Relaxed structures from a DFT study of an adlayer of Me-amd on Ni-terminated δ-Ni2Si(100) (axes b < a < c)

They can include metastable forms and reference structures, such as a clean host or a free molecule. Learned potentials proposed many of the starting structures, and made any amorphous part.

A slab (C12H27N6Ni48Si24), relaxed in rev-vdW-DF2 with the first 32 atoms held:
117
Lattice="10.2355 0 0 -0.551 10.2207 0 0 0 25" pbc="T T F"
Ni 0.311 1.679 6
Ni 7.85 4.234 6
Ni 5.154 6.789 6
Ni 2.457 9.344 6
Ni 4.737 0.949 6.646
Ni 2.041 3.504 6.646
Ni 9.58 6.059 6.646
Ni 6.883 8.614 6.646
Si 9.008 0.055 6.872
Si 6.311 2.61 6.872
Si 3.615 5.165 6.872
Si 0.918 7.72 6.872
Si 2.542 1.332 7.232
Si -0.155 3.887 7.232
Si 7.384 6.443 7.232
Si 4.687 8.998 7.232
Ni 8.507 2.226 7.459
Ni 5.81 4.782 7.459
Ni 3.114 7.337 7.459
Ni 0.417 9.892 7.459
Ni 6.777 0.401 8.104
Ni 4.081 2.956 8.104
Ni 1.384 5.511 8.104
Ni 8.923 8.067 8.104
Ni 0.762 2.154 8.508
Ni 8.3 4.709 8.508
Ni 5.604 7.264 8.508
Ni 2.907 9.819 8.508
Ni 9.268 0.329 9.154
Ni 6.571 2.884 9.154
Ni 3.874 5.439 9.154
Ni 1.178 7.994 9.154
Si 2.289 3.766 9.242
Si 5.003 1.197 9.365
Si 9.813 6.338 9.365
Si 7.129 8.874 9.373
Si 8.73 2.477 9.774
Si 6.047 5.039 9.752
Si 3.357 7.587 9.752
Si 0.656 10.128 9.774
Ni 2.783 1.573 9.885
Ni 0.073 4.141 9.885
Ni 7.61 6.693 9.999
Ni 4.925 9.237 9.998
Ni 4.502 3.33 10.546
Ni 1.734 5.953 10.546
Ni 7.187 0.832 10.552
Ni 9.332 8.499 10.552
Ni 0.353 1.723 11.027
Ni 7.921 4.32 11.028
Ni 2.54 9.42 11.028
Ni 5.233 6.873 11.099
Ni 2.017 3.479 11.433
Ni 4.718 0.901 11.63
Ni 9.532 6.037 11.63
Ni 6.862 8.593 11.63
Si 3.592 5.141 11.932
Si 9 0.046 12.086
Ni 5.819 4.753 12.083
Ni 3.084 7.344 12.083
Si 2.545 1.35 12.199
Ni 8.498 2.263 12.185
Si 6.225 2.545 12.169
Si -0.138 3.891 12.199
Si 0.857 7.63 12.168
Ni 0.455 9.886 12.185
Si 7.366 6.482 12.565
Si 4.727 8.982 12.565
Ni 6.859 0.452 12.9
Ni 3.939 3.063 12.938
Ni 1.498 5.376 12.938
Ni 8.969 8.151 12.901
H 5.572 5.002 14.24
H 3.335 7.12 14.24
N 7.192 6.321 14.425
N 4.573 8.802 14.425
N 6.734 0.202 14.77
N 3.435 3.258 14.78
N 1.719 4.883 14.78
N 8.727 8.012 14.77
H 4.739 1.639 14.889
H 0.03 6.096 14.889
C 6.309 5.313 15.002
C 3.609 7.872 15.002
H 8.419 1.389 15.06
H -0.411 9.757 15.061
H 6.856 4.404 15.313
C 7.942 7.08 15.268
H 2.674 8.374 15.311
C 5.292 9.591 15.268
C 2.529 4.02 15.405
C 7.544 1.054 15.633
C 4.136 2.25 15.569
C 0.674 5.527 15.569
C 9.535 8.866 15.633
H 6.99 1.958 15.946
H 5.734 5.702 15.859
H 4.024 7.317 15.86
H 0.231 8.359 15.947
H 3.438 1.572 16.099
H 0.036 4.793 16.1
H 4.823 2.69 16.32
H 1.075 6.237 16.319
H 7.903 0.531 16.535
H 8.994 9.197 16.535
C 7.889 6.778 16.745
C 4.993 9.522 16.745
C 2.395 3.881 16.912
H 7.971 5.694 16.911
H 3.906 9.556 16.91
H 1.643 3.114 17.165
H 6.936 7.098 17.195
H 5.354 8.583 17.192
H 5.998 0.136 17.288
H 8.704 7.268 17.287
H 3.338 3.581 17.378
H 2.073 4.819 17.377

A slab (C12H27N6Ni48Si24), relaxed in rev-vdW-DF2 with the first 32 atoms held:
117
Lattice="10.2355 0 0 -0.551 10.2207 0 0 0 25" pbc="T T F"
Ni 0.311 1.679 6
Ni 7.85 4.234 6
Ni 5.154 6.789 6
Ni 2.457 9.344 6
Ni 4.737 0.949 6.646
Ni 2.041 3.504 6.646
Ni 9.58 6.059 6.646
Ni 6.883 8.614 6.646
Si 9.008 0.055 6.872
Si 6.311 2.61 6.872
Si 3.615 5.165 6.872
Si 0.918 7.72 6.872
Si 2.542 1.332 7.232
Si -0.155 3.887 7.232
Si 7.384 6.443 7.232
Si 4.687 8.998 7.232
Ni 8.507 2.226 7.459
Ni 5.81 4.782 7.459
Ni 3.114 7.337 7.459
Ni 0.417 9.892 7.459
Ni 6.777 0.401 8.104
Ni 4.081 2.956 8.104
Ni 1.384 5.511 8.104
Ni 8.923 8.067 8.104
Ni 0.762 2.154 8.508
Ni 8.3 4.709 8.508
Ni 5.604 7.264 8.508
Ni 2.907 9.819 8.508
Ni 9.268 0.329 9.154
Ni 6.571 2.884 9.154
Ni 3.874 5.439 9.154
Ni 1.178 7.994 9.154
Si 2.289 3.766 9.242
Si 5.003 1.196 9.365
Si 9.813 6.338 9.365
Si 7.129 8.874 9.373
Si 8.73 2.477 9.774
Si 6.047 5.039 9.752
Si 3.357 7.587 9.752
Si 0.656 10.128 9.774
Ni 2.783 1.573 9.885
Ni 0.073 4.141 9.885
Ni 7.61 6.693 9.999
Ni 4.925 9.236 9.999
Ni 4.502 3.33 10.546
Ni 1.734 5.953 10.546
Ni 7.187 0.832 10.552
Ni 9.332 8.499 10.552
Ni 0.354 1.723 11.027
Ni 7.921 4.321 11.028
Ni 2.54 9.42 11.028
Ni 5.234 6.873 11.099
Ni 2.017 3.479 11.433
Ni 4.718 0.9 11.631
Ni 9.533 6.037 11.63
Ni 6.863 8.592 11.63
Si 3.592 5.141 11.932
Si 9 0.046 12.085
Ni 5.819 4.753 12.083
Ni 3.085 7.344 12.083
Si 2.545 1.35 12.199
Ni 8.499 2.264 12.185
Si 6.225 2.545 12.168
Si -0.137 3.891 12.199
Si 0.858 7.63 12.169
Ni 0.455 9.886 12.185
Si 7.367 6.481 12.565
Si 4.728 8.982 12.565
Ni 6.859 0.452 12.9
Ni 3.94 3.063 12.938
Ni 1.499 5.376 12.938
Ni 8.97 8.151 12.9
H 5.58 4.994 14.24
H 3.342 7.116 14.241
N 7.195 6.319 14.425
N 4.576 8.801 14.425
N 6.735 0.203 14.769
N 3.44 3.261 14.78
N 1.723 4.885 14.78
N 8.728 8.012 14.77
H 4.74 1.638 14.89
H 0.031 6.094 14.892
C 6.316 5.307 15.002
C 3.616 7.867 15.003
H 8.42 1.391 15.059
H -0.414 9.759 15.061
H 6.867 4.399 15.311
C 7.944 7.078 15.268
H 2.679 8.367 15.315
C 5.295 9.59 15.268
C 2.537 4.026 15.406
C 7.546 1.055 15.632
C 4.143 2.256 15.571
C 0.681 5.531 15.571
C 9.534 8.867 15.633
H 6.991 1.958 15.946
H 5.741 5.693 15.86
H 4.034 7.313 15.86
H 0.232 8.363 15.945
H 3.448 1.583 16.11
H 0.048 4.799 16.11
H 4.836 2.698 16.314
H 1.084 6.247 16.315
H 7.905 0.532 16.534
H 8.994 9.196 16.535
C 7.892 6.776 16.745
C 4.997 9.521 16.746
C 2.413 3.896 16.914
H 7.978 5.692 16.91
H 3.91 9.551 16.911
H 1.667 3.125 17.178
H 6.937 7.091 17.194
H 5.361 8.583 17.193
H 5.999 0.136 17.288
H 8.704 7.269 17.287
H 3.362 3.604 17.376
H 2.088 4.835 17.376

A slab (C12H27N6Ni48Si24), relaxed in rev-vdW-DF2 with the first 32 atoms held:
117
Lattice="10.2355 0 0 -0.551 10.2207 0 0 0 25" pbc="T T F"
Ni 0.311 1.679 6
Ni 7.85 4.234 6
Ni 5.154 6.789 6
Ni 2.457 9.344 6
Ni 4.737 0.949 6.646
Ni 2.041 3.504 6.646
Ni 9.58 6.059 6.646
Ni 6.883 8.614 6.646
Si 9.008 0.055 6.872
Si 6.311 2.61 6.872
Si 3.615 5.165 6.872
Si 0.918 7.72 6.872
Si 2.542 1.332 7.232
Si -0.155 3.887 7.232
Si 7.384 6.443 7.232
Si 4.687 8.998 7.232
Ni 8.507 2.226 7.459
Ni 5.81 4.782 7.459
Ni 3.114 7.337 7.459
Ni 0.417 9.892 7.459
Ni 6.777 0.401 8.104
Ni 4.081 2.956 8.104
Ni 1.384 5.511 8.104
Ni 8.923 8.067 8.104
Ni 0.762 2.154 8.508
Ni 8.3 4.709 8.508
Ni 5.604 7.264 8.508
Ni 2.907 9.819 8.508
Ni 9.268 0.329 9.154
Ni 6.571 2.884 9.154
Ni 3.874 5.439 9.154
Ni 1.178 7.994 9.154
Si 4.986 1.211 9.242
Si 2.274 3.783 9.365
Si 9.826 6.319 9.373
Si 7.149 8.862 9.365
Si 8.743 2.483 9.752
Si 6.054 5.032 9.752
Si 3.352 7.573 9.774
Si 0.64 10.143 9.774
Ni 2.77 1.586 9.885
Ni 4.929 9.239 9.885
Ni 0.071 4.138 9.999
Ni 7.622 6.682 9.998
Ni 7.199 0.775 10.546
Ni 4.431 3.397 10.546
Ni 1.792 5.944 10.552
Ni 9.332 8.498 10.552
Ni 0.382 1.765 11.028
Ni 5.236 6.865 11.028
Ni 2.499 9.389 11.027
Ni 7.93 4.318 11.099
Ni 4.714 0.924 11.433
Ni 1.993 3.482 11.631
Ni 9.558 6.038 11.63
Ni 6.864 8.567 11.63
Si 6.289 2.586 11.933
Ni 8.516 2.198 12.084
Ni 5.781 4.789 12.083
Si 0.91 7.712 12.085
Si 2.559 1.336 12.199
Si 3.554 5.075 12.168
Ni 3.151 7.33 12.185
Si 4.69 9.015 12.199
Ni 0.408 9.929 12.185
Si 8.37 10.21 12.17
Si -0.174 3.927 12.566
Si 7.423 6.428 12.565
Ni 6.635 0.508 12.938
Ni 4.195 2.821 12.938
Ni 1.43 5.596 12.9
Ni 9.004 8.117 12.901
H 8.267 2.451 14.24
H 6.028 4.568 14.241
N 9.887 3.769 14.425
N 7.268 6.249 14.425
N 6.13 0.703 14.78
N 4.416 2.33 14.78
N 1.188 5.46 14.769
N 8.878 7.869 14.77
H 2.728 3.544 14.889
H 6.878 9.3 14.89
C 9.001 2.764 15.003
C 6.301 5.321 15.001
H 2.286 7.204 15.059
H 0.328 9.055 15.061
H 9.547 1.855 15.319
C 0.402 4.528 15.268
H 5.365 5.826 15.307
C 7.986 7.038 15.268
C 5.225 1.466 15.405
C 3.372 2.976 15.569
C 1.995 6.314 15.633
C 9.688 8.722 15.632
C 6.277 9.914 15.569
H 8.425 3.156 15.858
H 6.712 4.769 15.863
H 2.925 5.807 15.949
H 9.134 9.627 15.943
H 2.734 2.244 16.102
H 5.578 9.24 16.101
H 7.517 0.132 16.319
H 3.775 3.687 16.317
H 1.452 6.647 16.533
H -0.191 8.201 16.536
C 0.346 4.229 16.746
C 7.684 6.972 16.745
C 5.096 1.327 16.912
H 0.424 3.145 16.913
H 6.597 7.01 16.908
H 4.367 0.538 17.168
H 9.629 4.554 17.194
H 8.04 6.031 17.194
H 1.162 4.718 17.287
H 8.14 7.805 17.288
H 6.049 1.054 17.377
H 4.748 2.256 17.377

A slab (C12H27N6Ni48Si24), relaxed in rev-vdW-DF2 with the first 32 atoms held:
117
Lattice="10.2355 0 0 -0.551 10.2207 0 0 0 25" pbc="T T F"
Ni 0.311 1.679 6
Ni 7.85 4.234 6
Ni 5.154 6.789 6
Ni 2.457 9.344 6
Ni 4.737 0.949 6.646
Ni 2.041 3.504 6.646
Ni 9.58 6.059 6.646
Ni 6.883 8.614 6.646
Si 9.008 0.055 6.872
Si 6.311 2.61 6.872
Si 3.615 5.165 6.872
Si 0.918 7.72 6.872
Si 2.542 1.332 7.232
Si -0.155 3.887 7.232
Si 7.384 6.443 7.232
Si 4.687 8.998 7.232
Ni 8.507 2.226 7.459
Ni 5.81 4.782 7.459
Ni 3.114 7.337 7.459
Ni 0.417 9.892 7.459
Ni 6.777 0.401 8.104
Ni 4.081 2.956 8.104
Ni 1.384 5.511 8.104
Ni 8.923 8.067 8.104
Ni 0.762 2.154 8.508
Ni 8.3 4.709 8.508
Ni 5.604 7.264 8.508
Ni 2.907 9.819 8.508
Ni 9.268 0.329 9.154
Ni 6.571 2.884 9.154
Ni 3.874 5.439 9.154
Ni 1.178 7.994 9.154
Si 2.289 3.766 9.242
Si 5.003 1.197 9.365
Si 9.813 6.338 9.365
Si 7.129 8.874 9.373
Si 8.73 2.478 9.774
Si 6.047 5.039 9.752
Si 3.358 7.587 9.752
Si 0.656 10.128 9.774
Ni 2.783 1.574 9.885
Ni 0.073 4.141 9.885
Ni 7.61 6.693 9.998
Ni 4.925 9.237 9.999
Ni 4.502 3.33 10.546
Ni 1.734 5.953 10.546
Ni 7.187 0.833 10.552
Ni 9.332 8.499 10.552
Ni 0.354 1.723 11.027
Ni 7.921 4.321 11.028
Ni 2.54 9.42 11.028
Ni 5.234 6.874 11.099
Ni 2.017 3.479 11.433
Ni 4.718 0.901 11.63
Ni 9.533 6.038 11.63
Ni 6.863 8.593 11.63
Si 3.592 5.142 11.932
Si 9 0.047 12.085
Ni 5.819 4.753 12.083
Ni 3.085 7.344 12.083
Si 2.544 1.35 12.199
Ni 8.499 2.264 12.185
Si 6.225 2.545 12.168
Si -0.137 3.891 12.199
Si 0.858 7.63 12.17
Ni 0.455 9.886 12.185
Si 7.367 6.482 12.565
Si 4.727 8.982 12.565
Ni 6.859 0.452 12.9
Ni 3.939 3.064 12.938
Ni 1.498 5.376 12.938
Ni 8.97 8.151 12.9
H 5.59 4.984 14.239
H 3.357 7.105 14.242
N 7.194 6.321 14.425
N 4.575 8.802 14.425
N 6.733 0.204 14.769
N 3.436 3.262 14.78
N 1.719 4.885 14.78
N 8.727 8.015 14.77
H 4.74 1.642 14.892
H 0.026 6.093 14.888
C 6.32 5.306 15.002
C 3.619 7.863 15.002
H 8.427 1.378 15.066
H -0.402 9.755 15.055
H 6.875 4.404 15.32
C 7.942 7.083 15.268
H 2.676 8.355 15.305
C 5.291 9.594 15.268
C 2.531 4.025 15.405
C 7.543 1.056 15.633
C 4.14 2.258 15.571
C 0.674 5.529 15.569
C 9.534 8.87 15.632
H 6.994 1.967 15.932
H 5.737 5.692 15.856
H 4.038 7.318 15.864
H 0.224 8.361 15.957
H 3.445 1.583 16.109
H 0.039 4.795 16.104
H 4.83 2.701 16.316
H 1.074 6.244 16.316
H 7.887 0.538 16.543
H 8.989 9.212 16.527
C 7.884 6.784 16.746
C 4.989 9.53 16.744
C 2.407 3.889 16.913
H 7.998 5.703 16.914
H 3.902 9.524 16.907
H 1.688 3.093 17.173
H 6.916 7.073 17.184
H 5.387 8.613 17.205
H 5.96 0.168 17.277
H 8.677 7.3 17.294
H 3.364 3.627 17.376
H 2.051 4.815 17.377

A slab (C16H36N8Ni48Si24), relaxed in rev-vdW-DF2 with the first 32 atoms held:
132
Lattice="10.2355 0 0 -0.551 10.2207 0 0 0 25" pbc="T T F"
Ni 0.311 1.679 6
Ni 7.85 4.234 6
Ni 5.154 6.789 6
Ni 2.457 9.344 6
Ni 4.737 0.949 6.646
Ni 2.041 3.504 6.646
Ni 9.58 6.059 6.646
Ni 6.883 8.614 6.646
Si 9.008 0.055 6.872
Si 6.311 2.61 6.872
Si 3.615 5.165 6.872
Si 0.918 7.72 6.872
Si 2.542 1.332 7.232
Si -0.155 3.887 7.232
Si 7.384 6.443 7.232
Si 4.687 8.998 7.232
Ni 8.507 2.226 7.459
Ni 5.81 4.782 7.459
Ni 3.114 7.337 7.459
Ni 0.417 9.892 7.459
Ni 6.777 0.401 8.104
Ni 4.081 2.956 8.104
Ni 1.384 5.511 8.104
Ni 8.923 8.067 8.104
Ni 0.762 2.154 8.508
Ni 8.3 4.709 8.508
Ni 5.604 7.264 8.508
Ni 2.907 9.819 8.508
Ni 9.268 0.329 9.154
Ni 6.571 2.884 9.154
Ni 3.874 5.439 9.154
Ni 1.178 7.994 9.154
Si 4.98 1.206 9.364
Si 2.284 3.761 9.364
Si 9.823 6.315 9.363
Si 7.127 8.87 9.364
Si 8.751 2.491 9.732
Si 6.054 5.046 9.732
Si 3.357 7.602 9.731
Si 0.662 10.158 9.731
Ni 2.777 1.581 9.979
Ni 0.08 4.133 9.979
Ni 7.62 6.686 9.979
Ni 4.924 9.245 9.977
Ni 7.172 0.818 10.532
Ni 4.474 3.373 10.533
Ni 1.777 5.924 10.532
Ni 9.316 8.48 10.529
Ni 0.387 1.797 11.045
Ni 7.923 4.349 11.044
Ni 5.225 6.907 11.038
Ni 2.533 9.464 11.042
Ni 4.727 0.901 11.634
Ni 2.03 3.457 11.636
Ni 9.574 6.003 11.633
Ni 6.878 8.555 11.633
Si 8.956 0.045 12.016
Ni 8.508 2.273 12.047
Si 6.26 2.604 12.021
Ni 5.809 4.832 12.047
Si 3.562 5.16 12.021
Ni 3.111 7.384 12.041
Si 0.867 7.713 12.01
Ni 0.416 9.938 12.042
Si 2.635 1.312 12.517
Si -0.057 3.859 12.532
Si 7.493 6.404 12.528
Si 4.786 8.973 12.503
Ni 6.835 0.52 12.899
Ni 4.137 3.082 12.904
Ni 1.44 5.639 12.906
Ni 8.982 8.185 12.899
H 9.159 1.749 14.195
H 6.485 4.283 14.196
H 0.95 9.466 14.229
H 3.532 6.962 14.342
N 2.67 0.973 14.368
N -0.009 3.531 14.388
N 7.536 6.076 14.383
N 4.826 8.62 14.35
H 5.251 6.574 14.477
N 6.426 0.397 14.764
N 3.734 2.968 14.77
N 1.041 5.539 14.775
C 4.479 7.286 14.806
N 8.587 8.084 14.766
H 2.622 9.19 14.756
C 9.848 2.23 14.91
C 7.159 4.778 14.914
C 1.764 9.873 14.853
H 0.496 1.582 15.007
H 7.062 2.342 15.049
H 8.046 4.138 15.034
H 1.521 7.531 15.047
H 9.172 10.048 15.035
H 4.352 4.918 15.053
C 3.126 1.899 15.242
C 7.981 7.018 15.246
C 5.26 9.55 15.23
C 0.45 4.463 15.253
C 8.836 9.212 15.649
C 6.677 1.52 15.653
C 3.986 4.09 15.66
C 1.279 6.666 15.665
H 9.333 2.292 15.878
H 6.629 4.849 15.873
H 4.375 7.223 15.898
H 1.42 9.878 15.896
H 5.759 1.873 16.151
H 3.072 4.429 16.175
H 7.928 9.534 16.185
H 0.391 6.923 16.265
H 7.429 1.285 16.43
H 4.754 3.861 16.423
H 2.128 6.49 16.354
H 9.626 8.999 16.395
C 2.915 1.686 16.724
C 0.264 4.241 16.736
C 7.758 6.817 16.727
C 5.01 9.353 16.708
H 1.867 1.434 16.947
H 6.697 6.624 16.946
H 3.983 9.007 16.897
H 9.439 4.087 16.99
H 3.526 0.848 17.089
H 0.797 3.336 17.06
H 8.318 5.942 17.088
H 5.69 8.596 17.126
H 5.723 0.059 17.267
H 3.186 2.574 17.302
H 0.642 5.082 17.325
H 8.081 7.685 17.308

A slab (C20H45N10Ni48Si24), relaxed in rev-vdW-DF2 with the first 32 atoms held:
147
Lattice="10.2355 0 0 -0.551 10.2207 0 0 0 25" pbc="T T F"
Ni 0.311 1.679 6
Ni 7.85 4.234 6
Ni 5.154 6.789 6
Ni 2.457 9.344 6
Ni 4.737 0.949 6.646
Ni 2.041 3.504 6.646
Ni 9.58 6.059 6.646
Ni 6.883 8.614 6.646
Si 9.008 0.055 6.872
Si 6.311 2.61 6.872
Si 3.615 5.165 6.872
Si 0.918 7.72 6.872
Si 2.542 1.332 7.232
Si -0.155 3.887 7.232
Si 7.384 6.443 7.232
Si 4.687 8.998 7.232
Ni 8.507 2.226 7.459
Ni 5.81 4.782 7.459
Ni 3.114 7.337 7.459
Ni 0.417 9.892 7.459
Ni 6.777 0.401 8.104
Ni 4.081 2.956 8.104
Ni 1.384 5.511 8.104
Ni 8.923 8.067 8.104
Ni 0.762 2.154 8.508
Ni 8.3 4.709 8.508
Ni 5.604 7.264 8.508
Ni 2.907 9.819 8.508
Ni 9.268 0.329 9.154
Ni 6.571 2.884 9.154
Ni 3.874 5.439 9.154
Ni 1.178 7.994 9.154
Si 2.293 3.756 9.281
Si 9.802 6.332 9.304
Si 4.994 1.22 9.375
Si 7.158 8.866 9.428
Si 6.053 5.063 9.732
Si 3.349 7.625 9.718
Si 0.667 10.156 9.732
Si 8.74 2.443 9.791
Ni 0.092 4.149 9.878
Ni 4.954 9.277 9.902
Ni 2.786 1.581 9.98
Ni 7.598 6.665 10.06
Ni 4.492 3.41 10.483
Ni 9.315 8.462 10.514
Ni 1.854 6.002 10.564
Ni 7.219 0.726 10.777
Ni 7.946 4.316 11.03
Ni 5.07 6.943 11.021
Ni 0.411 1.771 11.063
Ni 2.597 9.39 11.051
Ni 2.054 3.534 11.515
Ni 9.649 6.02 11.545
Ni 4.766 0.962 11.654
Ni 6.946 8.48 11.704
Si 6.287 2.669 11.886
Ni 5.85 4.906 12.046
Si 3.579 5.242 12.011
Si 0.967 7.681 11.982
Ni 0.432 9.879 12.01
Ni 8.519 2.245 12.133
Si -0.095 3.907 12.204
Si 4.762 9.037 12.207
Si 8.418 10.173 12.408
Si 2.572 1.385 12.453
Ni 3.129 7.415 12.612
Si 7.678 6.155 12.724
Ni 4.129 3.134 12.784
Ni 9.093 7.994 12.885
Ni 1.421 5.522 12.967
Ni 6.22 10.133 13.578
H 6.286 7.784 13.934
H 8.194 2.314 14.023
H 0.621 9.821 14.082
N 8.782 0.276 14.255
N 2.381 1.282 14.287
H 3.42 9.707 14.41
H 5.735 2.039 14.493
H 9.909 2.077 14.502
N 7.107 5.934 14.478
N 2.878 7.693 14.495
C 8.888 1.68 14.626
N 3.645 3.159 14.606
H 5.113 6.679 14.64
C 6.155 7.019 14.717
N 8.976 8.379 14.745
N 1.702 5.736 14.832
C 1.54 0.27 14.878
H 3.971 5.157 15.035
C 2.934 2.195 15.128
H 5.394 4.124 15.149
C 3.537 8.842 15.071
H 0.632 4.005 15.228
H 9.618 6.46 15.206
H 4.605 8.664 15.204
C 8.617 9.552 15.191
C 2.379 6.777 15.324
H 0.694 0.733 15.385
C 4.322 4.175 15.368
C 5.992 1.791 15.531
N 6.294 0.377 15.626
H 8.557 1.842 15.648
N 8.434 4.359 15.615
C 7.444 5.201 15.601
H 1.512 9.86 15.607
C 9.437 7.405 15.715
H 6.322 7.544 15.668
H 6.812 2.466 15.821
C 1.185 4.772 15.777
H 3.161 9.114 16.07
H 5.132 2.059 16.15
H 0.145 7.745 16.174
H 1.981 4.296 16.366
H 4.183 4.102 16.457
H 0.492 5.239 16.492
H 8.706 7.252 16.525
C 2.723 1.978 16.606
H 5.702 5.971 16.717
C 8.69 9.84 16.666
H 9.688 3.198 16.836
C 2.647 6.913 16.81
H 8.971 0.645 16.929
H 3.115 0.988 16.888
H 1.652 1.989 16.861
C 8.776 3.807 16.917
C 6.655 5.465 16.875
C 5.695 10.111 16.893
H 3.681 7.25 16.976
H 9.703 9.636 17.046
H 3.228 2.726 17.222
N 5.767 8.824 17.177
H 7.99 9.167 17.183
H 2.49 5.971 17.344
H 1.989 7.666 17.279
H 7.993 3.155 17.35
H 6.467 4.517 17.397
H 7.247 6.095 17.56
H 8.977 4.586 17.679
H 6.376 1.907 17.816
C 6.126 0.872 18.065
H 5.105 0.867 18.482
H 5.569 7.319 18.609
C 5.656 8.415 18.558
H 6.795 0.552 18.878
H 4.773 8.828 19.089
H 6.542 8.684 19.181

A slab (C20H45N10Ni48Si24), relaxed in rev-vdW-DF2 with the first 32 atoms held:
147
Lattice="10.2355 0 0 -0.551 10.2207 0 0 0 25" pbc="T T F"
Ni 0.311 1.679 6
Ni 7.85 4.234 6
Ni 5.154 6.789 6
Ni 2.457 9.344 6
Ni 4.737 0.949 6.646
Ni 2.041 3.504 6.646
Ni 9.58 6.059 6.646
Ni 6.883 8.614 6.646
Si 9.008 0.055 6.872
Si 6.311 2.61 6.872
Si 3.615 5.165 6.872
Si 0.918 7.72 6.872
Si 2.542 1.332 7.232
Si -0.155 3.887 7.232
Si 7.384 6.443 7.232
Si 4.687 8.998 7.232
Ni 8.507 2.226 7.459
Ni 5.81 4.782 7.459
Ni 3.114 7.337 7.459
Ni 0.417 9.892 7.459
Ni 6.777 0.401 8.104
Ni 4.081 2.956 8.104
Ni 1.384 5.511 8.104
Ni 8.923 8.067 8.104
Ni 0.762 2.154 8.508
Ni 8.3 4.709 8.508
Ni 5.604 7.264 8.508
Ni 2.907 9.819 8.508
Ni 9.268 0.329 9.154
Ni 6.571 2.884 9.154
Ni 3.874 5.439 9.154
Ni 1.178 7.994 9.154
Si 2.293 3.755 9.281
Si 9.802 6.332 9.305
Si 4.993 1.221 9.377
Si 7.158 8.866 9.428
Si 6.053 5.063 9.732
Si 3.349 7.625 9.719
Si 0.667 10.156 9.732
Si 8.74 2.444 9.791
Ni 0.091 4.15 9.879
Ni 4.954 9.277 9.901
Ni 2.785 1.581 9.983
Ni 7.598 6.666 10.058
Ni 4.492 3.41 10.483
Ni 9.315 8.463 10.514
Ni 1.853 6.003 10.564
Ni 7.218 0.726 10.779
Ni 7.945 4.318 11.03
Ni 5.072 6.943 11.021
Ni 2.596 9.389 11.049
Ni 0.409 1.772 11.064
Ni 2.053 3.535 11.515
Ni 9.647 6.022 11.547
Ni 4.764 0.962 11.657
Ni 6.945 8.481 11.704
Si 6.285 2.668 11.89
Ni 5.849 4.905 12.048
Si 3.579 5.242 12.01
Si 0.966 7.682 11.983
Ni 0.433 9.881 12.01
Ni 8.517 2.248 12.134
Si -0.096 3.909 12.204
Si 4.76 9.036 12.203
Si 8.419 10.176 12.406
Si 2.569 1.389 12.456
Ni 3.129 7.416 12.608
Si 7.674 6.162 12.723
Ni 4.127 3.135 12.785
Ni 9.092 7.999 12.886
Ni 1.42 5.524 12.968
Ni 6.211 10.157 13.565
H 6.285 7.793 13.935
H 8.193 2.324 14.023
H 0.616 9.828 14.088
N 8.777 0.284 14.252
N 2.375 1.29 14.291
H 3.411 9.715 14.4
H 5.74 2.06 14.497
H 9.909 2.082 14.498
N 7.104 5.943 14.479
N 2.877 7.699 14.491
C 8.887 1.688 14.623
N 3.641 3.166 14.606
H 5.111 6.69 14.641
C 6.153 7.029 14.717
N 8.971 8.387 14.745
N 1.698 5.744 14.832
C 1.536 0.277 14.884
H 3.965 5.165 15.028
C 2.93 2.203 15.13
C 3.534 8.851 15.062
H 0.625 4.015 15.233
H 5.389 4.135 15.15
H 9.613 6.469 15.208
H 4.604 8.678 15.188
C 8.609 9.56 15.19
C 2.376 6.787 15.322
H 0.69 0.74 15.393
C 4.316 4.185 15.366
C 5.992 1.806 15.536
N 6.286 0.391 15.626
H 8.559 1.851 15.646
N 8.43 4.368 15.617
C 7.44 5.21 15.602
H 1.51 9.867 15.612
C 9.432 7.414 15.716
H 6.319 7.554 15.668
H 6.815 2.476 15.829
C 1.181 4.783 15.78
H 3.163 9.123 16.062
H 5.132 2.078 16.153
H 0.139 7.755 16.175
H 1.976 4.307 16.369
H 4.174 4.117 16.455
H 0.489 5.251 16.495
H 8.701 7.262 16.527
C 2.72 1.987 16.609
H 5.697 5.98 16.716
C 8.678 9.848 16.665
H 9.684 3.208 16.838
C 2.643 6.926 16.808
H 8.958 0.652 16.928
H 3.113 0.998 16.891
H 1.65 2 16.866
C 8.772 3.817 16.919
C 6.651 5.475 16.875
C 5.685 10.123 16.892
H 3.676 7.265 16.973
H 9.691 9.644 17.048
H 3.228 2.736 17.223
N 5.753 8.835 17.175
H 7.977 9.174 17.18
H 2.488 5.984 17.343
H 1.984 7.678 17.275
H 7.99 3.165 17.353
H 6.463 4.527 17.398
H 7.241 6.106 17.56
H 8.973 4.597 17.681
H 6.366 1.917 17.822
C 6.118 0.881 18.067
H 5.097 0.874 18.486
H 5.553 7.328 18.605
C 5.643 8.424 18.556
H 6.787 0.559 18.878
H 4.759 8.837 19.087
H 6.528 8.691 19.178
